Relaxed crystal structures

CsZn2ScS4 (P-3m1), relaxed in r2SCAN+rVV10:
{"group": "P-3m1", "cell": {"a": 3.82, "c": 14.222}, "sites": [["Sc", "1a", 0, 0, 0], ["Cs", "1b", 0, 0, 0.5], ["S", "2d", "1/3", "2/3", 0.0956], ["Zn", "2d", "1/3", "2/3", 0.2581], ["S", "2d", "2/3", "1/3", 0.3165]]}

LiZn3S3Cl (Pmn21), relaxed in r2SCAN+rVV10:
{"group": "Pmn2_1", "cell": {"a": 3.802, "b": 15.288, "c": 5.398}, "sites": [["Zn", "2a", 0, 0.0612, 0], ["S", "2a", 0, 0.9375, 0.7499], ["Zn", "2a", 0, 0.8122, -0.0019], ["S", "2a", 0, 0.1854, 0.7486], ["Zn", "2a", 0, 0.2991, 0.0276], ["S", "2a", 0, 0.687, 0.7591], ["Li", "2a", 0, 0.5631, 0.0254], ["Cl", "2a", 0, 0.4345, 0.7814]]}

KZn6S6Cl (Pmn21), relaxed in r2SCAN+rVV10:
{"group": "Pmn2_1", "cell": {"a": 3.832, "b": 29.216, "c": 5.297}, "sites": [["Zn", "2a", 0, 0.0324, -0.0014], ["S", "2a", 0, 0.9673, 0.7476], ["Zn", "2a", 0, 0.902, -0.0011], ["S", "2a", 0, 0.0976, 0.7478], ["Zn", "2a", 0, 0.1627, -0.0005], ["S", "2a", 0, 0.8368, 0.7484], ["Zn", "2a", 0, 0.7715, 0], ["S", "2a", 0, 0.2277, 0.749], ["Zn", "2a", 0, 0.293, -0.0004], ["S", "2a", 0, 0.7058, 0.7485], ["Zn", "2a", 0, 0.6462, 0.0332], ["S", "2a", 0, 0.3582, 0.7611], ["K", "2a", 0, 0.4532, 0.941], ["Cl", "2a", 0, 0.5577, 0.9034]]}

NaZn5S5I (Pca21), relaxed in r2SCAN+rVV10:
{"group": "Pca2_1", "cell": {"a": 6.571, "b": 25.47, "c": 6.253}, "sites": [["Zn", "4a", 0.4162, 0.0372, 0.0012], ["S", "4a", 0.4168, 0.0371, 0.3743], ["Zn", "4a", 0.9162, 0.1114, 0.0009], ["S", "4a", 0.9169, 0.1115, 0.3741], ["Zn", "4a", 0.4153, 0.1856, 0.0008], ["S", "4a", 0.4182, 0.1858, 0.3742], ["Zn", "4a", 0.9144, 0.2606, 0], ["S", "4a", 0.9188, 0.2605, 0.3736], ["Zn", "4a", 0.3842, 0.326, 0.0204], ["S", "4a", 0.4308, 0.3356, 0.3779], ["Na", "4a", 0.9995, 0.4411, 0.9035], ["I", "4a", 0.9873, 0.4347, 0.4007]]}

NaZn5S5I (Pca21), relaxed in r2SCANh:
{"group": "Pca2_1", "cell": {"a": 6.61, "b": 25.64, "c": 6.279}, "sites": [["Zn", "4a", 0.4164, 0.037, 0.0012], ["S", "4a", 0.4162, 0.0369, 0.3745], ["Zn", "4a", 0.9165, 0.111, 0.001], ["S", "4a", 0.9163, 0.1111, 0.3744], ["Zn", "4a", 0.4157, 0.1849, 0.0011], ["S", "4a", 0.4174, 0.185, 0.3748], ["Zn", "4a", 0.9149, 0.2596, 0.0007], ["S", "4a", 0.9178, 0.2595, 0.3746], ["Zn", "4a", 0.3844, 0.3244, 0.0219], ["S", "4a", 0.4285, 0.3339, 0.3786], ["Na", "4a", 0.9981, 0.4396, 0.9127], ["I", "4a", 0.9891, 0.4345, 0.4094]]}

CuZn5S5Cl (Pmc21), relaxed in r2SCAN+rVV10:
{"group": "Pmc2_1", "cell": {"a": 3.826, "b": 19.577, "c": 6.222}, "sites": [["Zn", "2b", 0.5, 0.0553, 0.4964], ["S", "2b", 0.5, 0.0564, 0.8709], ["Zn", "2a", 0, 0.1117, -0.0042], ["S", "2a", 0, 0.1105, 0.3708], ["Zn", "2a", 0, 0.2216, 0.5], ["S", "2a", 0, 0.2236, 0.8728], ["Zn", "2b", 0.5, 0.2811, -0.0077], ["S", "2b", 0.5, 0.2769, 0.3699], ["Zn", "2b", 0.5, 0.3818, 0.5278], ["S", "2b", 0.5, 0.3932, 0.8854], ["Cu", "2a", 0, 0.4295, 0.0052], ["Cl", "2a", 0, 0.4427, 0.3874]]}

CuZn5S5Br (Pmc21), relaxed in r2SCAN+rVV10:
{"group": "Pmc2_1", "cell": {"a": 3.844, "b": 19.869, "c": 6.26}, "sites": [["Zn", "2b", 0.5, 0.0544, 0.5024], ["S", "2b", 0.5, 0.0557, 0.8754], ["Zn", "2a", 0, 0.1096, 1.0009], ["S", "2a", 0, 0.108, 0.3748], ["Zn", "2a", 0, 0.2174, 0.5042], ["S", "2a", 0, 0.2196, 0.8758], ["Zn", "2b", 0.5, 0.2756, 0.9964], ["S", "2b", 0.5, 0.2714, 0.3726], ["Zn", "2b", 0.5, 0.3748, 0.5296], ["S", "2b", 0.5, 0.3855, 0.8854], ["Cu", "2a", 0, 0.4238, -0.0082], ["Br", "2a", 0, 0.4441, 0.3866]]}

CuZn5S5I (Pmc21), relaxed in r2SCAN+rVV10:
{"group": "Pmc2_1", "cell": {"a": 3.875, "b": 20.232, "c": 6.311}, "sites": [["Zn", "2b", 0.5, 0.053, 0.5035], ["S", "2b", 0.5, 0.055, 0.8754], ["Zn", "2a", 0, 0.107, 1.0024], ["S", "2a", 0, 0.1047, 0.3749], ["Zn", "2a", 0, 0.2123, 0.5049], ["S", "2a", 0, 0.2149, 0.8753], ["Zn", "2b", 0.5, 0.2688, 0.9973], ["S", "2b", 0.5, 0.2642, 0.372], ["Zn", "2b", 0.5, 0.3655, 0.5295], ["S", "2b", 0.5, 0.3763, 0.8827], ["Cu", "2a", 0, 0.4157, -0.0171], ["I", "2a", 0, 0.4444, 0.3825]]}

CuZn9S9I (Pmc21), relaxed in r2SCAN+rVV10:
{"group": "Pmc2_1", "cell": {"a": 3.842, "b": 33.389, "c": 6.275}, "sites": [["Zn", "2b", 0.5, 0.0325, 0.4998], ["S", "2b", 0.5, 0.0331, 0.8731], ["Zn", "2a", 0, 0.065, 0.0001], ["S", "2a", 0, 0.0644, 0.3733], ["Zn", "2a", 0, 0.1299, 0.5011], ["S", "2a", 0, 0.1306, 0.8741], ["Zn", "2b", 0.5, 0.1625, 0.0015], ["S", "2b", 0.5, 0.1619, 0.3745], ["Zn", "2b", 0.5, 0.2273, 0.5028], ["S", "2b", 0.5, 0.2281, 0.8754], ["Zn", "2a", 0, 0.2601, 0.002], ["S", "2a", 0, 0.2592, 0.3752], ["Zn", "2a", 0, 0.3244, 0.5053], ["S", "2a", 0, 0.3256, 0.8762], ["Zn", "2b", 0.5, 0.3588, 0.9975], ["S", "2b", 0.5, 0.3563, 0.3727], ["Zn", "2b", 0.5, 0.4178, 0.5287], ["S", "2b", 0.5, 0.4239, 0.8837], ["Cu", "2a", 0, 0.4484, 0.986], ["I", "2a", 0, 0.4664, 0.3847]]}

CuMgZn8S9I (Pmc21), relaxed in r2SCAN+rVV10:
{"group": "Pmc2_1", "cell": {"a": 3.853, "b": 34.345, "c": 6.244}, "sites": [["Zn", "2b", 0.5, 0.0316, 0.5018], ["S", "2b", 0.5, 0.0322, 0.8758], ["Zn", "2a", 0, 0.0632, 0.0017], ["S", "2a", 0, 0.0625, 0.3757], ["Zn", "2a", 0, 0.1264, 0.5011], ["S", "2a", 0, 0.127, 0.875], ["Zn", "2b", 0.5, 0.1579, 0.0005], ["S", "2b", 0.5, 0.1573, 0.3745], ["Zn", "2b", 0.5, 0.2211, 0.4993], ["S", "2b", 0.5, 0.2216, 0.8732], ["Zn", "2a", 0, 0.2527, -0.0022], ["S", "2a", 0, 0.2521, 0.3724], ["Zn", "2a", 0, 0.3156, 0.4998], ["S", "2a", 0, 0.3163, 0.8727], ["Zn", "2b", 0.5, 0.3482, 0.9939], ["S", "2b", 0.5, 0.3471, 0.371], ["Mg", "2b", 0.5, 0.4126, 0.5102], ["S", "2b", 0.5, 0.4127, 0.8902], ["Cu", "2a", 0, 0.4305, 1.0158], ["I", "2a", 0, 0.4653, 0.3832]]}

CuMgZn8S9Cl (Pmc21), relaxed in r2SCAN+rVV10:
{"group": "Pmc2_1", "cell": {"a": 3.83, "b": 33.075, "c": 6.225}, "sites": [["Zn", "2b", 0.5, 0.0329, 0.5014], ["S", "2b", 0.5, 0.0333, 0.8757], ["Zn", "2a", 0, 0.0658, 0.0012], ["S", "2a", 0, 0.0654, 0.3755], ["Zn", "2a", 0, 0.1317, 0.5005], ["S", "2a", 0, 0.1321, 0.8748], ["Zn", "2b", 0.5, 0.1646, -0.0002], ["S", "2b", 0.5, 0.1641, 0.3742], ["Zn", "2b", 0.5, 0.2304, 0.4986], ["S", "2b", 0.5, 0.2308, 0.8731], ["Zn", "2a", 0, 0.2635, -0.0027], ["S", "2a", 0, 0.2629, 0.3723], ["Zn", "2a", 0, 0.3288, 0.499], ["S", "2a", 0, 0.3297, 0.8727], ["Zn", "2b", 0.5, 0.3631, 0.9941], ["S", "2b", 0.5, 0.3618, 0.3716], ["Mg", "2b", 0.5, 0.4298, 0.5104], ["S", "2b", 0.5, 0.4303, 0.8921], ["Cu", "2a", 0, 0.4486, 1.016], ["Cl", "2a", 0, 0.4677, 0.3889]]}

CuMgZn10S11Cl (Pmc21), relaxed in r2SCAN+rVV10:
{"group": "Pmc2_1", "cell": {"a": 3.823, "b": 39.623, "c": 6.225}, "sites": [["Zn", "2b", 0.5, 0.0274, 0.5024], ["S", "2b", 0.5, 0.0279, 0.8767], ["Zn", "2a", 0, 0.0551, 0.0023], ["S", "2a", 0, 0.0546, 0.3766], ["Zn", "2a", 0, 0.1099, 0.502], ["S", "2a", 0, 0.1104, 0.8762], ["Zn", "2b", 0.5, 0.1376, 0.0016], ["S", "2b", 0.5, 0.1371, 0.3758], ["Zn", "2b", 0.5, 0.1924, 0.5002], ["S", "2b", 0.5, 0.1928, 0.8745], ["Zn", "2a", 0, 0.2201, 0.9993], ["S", "2a", 0, 0.2196, 0.3737], ["Zn", "2a", 0, 0.2749, 0.4979], ["S", "2a", 0, 0.2753, 0.8723], ["Zn", "2b", 0.5, 0.3027, 0.9969], ["S", "2b", 0.5, 0.3021, 0.3717], ["Zn", "2b", 0.5, 0.3572, 0.4987], ["S", "2b", 0.5, 0.3579, 0.8723], ["Zn", "2a", 0, 0.3858, 0.9939], ["S", "2a", 0, 0.3848, 0.3713], ["Mg", "2a", 0, 0.4415, 0.5105], ["S", "2a", 0, 0.4419, 0.8921], ["Cu", "2b", 0.5, 0.4574, 0.0165], ["Cl", "2b", 0.5, 0.4733, 0.3891]]}
